Relaxed surfaces of Fe7CdN2 (P4/mmm)

Miller indices refer to the conventional cell with roughly a = 3.9 Å, c = 7.6 Å. A slab's termination, or an adsorbate's site, needn't be the most stable one. Unless it was free, the lattice is the bulk crystal's, which may come from another functional.

A (001) slab (1 Cd, 7 Fe and 2 N atoms, net moment 16.3 μB), relaxed in RPBE with the first 5 atoms held:
10
Lattice="3.9175 0 0 0 3.9175 0 0 0 20.0165" pbc="T T F"
Cd 1.959 1.959 5.588
Fe 0 0 6.027
N 0 0 7.829
Fe 1.959 0 8.028
Fe 0 1.959 8.028
Fe 0 0 9.712
Fe 1.959 1.959 9.702
Fe 1.959 0 11.307
Fe 0 1.959 11.307
N 0 0 11.636

A (001) slab (1 Cd, 7 Fe and 2 N atoms, net moment 16.2 μB), relaxed in RPBE with the first 5 atoms held:
10
Lattice="3.9175 0 0 0 3.9175 0 0 0 20.0165" pbc="T T F"
N 0 0 5.888
Fe 1.959 0 6.213
Fe 0 1.959 6.213
Fe 0 0 7.814
Fe 1.959 1.959 7.814
Fe 1.959 0 9.526
Fe 0 1.959 9.526
N 0 0 9.675
Fe 0 0 11.479
Cd 1.959 1.959 11.919

A (001) slab with H added as an adsorbate (2 Cd, 14 Fe, 1 H and 4 N atoms, net moment 32.3 μB), relaxed in RPBE with the first 10 atoms held:
21
Lattice="3.9175 3.9175 0 -3.9175 3.9175 0 0 0 20.0165" pbc="T T F"
Cd -1.959 1.959 5.588
Cd 1.959 1.959 5.588
Fe 0 0 6.027
Fe 0 3.917 6.027
N 0 0 7.829
N 0 3.917 7.829
Fe 0 1.959 8.028
Fe -1.959 3.917 8.028
Fe 1.959 3.917 8.028
Fe 0 5.876 8.028
Fe 0 0 9.713
Fe -1.959 1.959 9.71
Fe 0 3.917 9.713
Fe 1.959 1.959 9.754
Fe -0.007 1.959 11.323
Fe -1.959 3.911 11.323
Fe 1.959 3.924 11.323
Fe 0.007 5.876 11.323
H -1.959 1.959 11.546
N 0 0 11.637
N 0 3.917 11.637
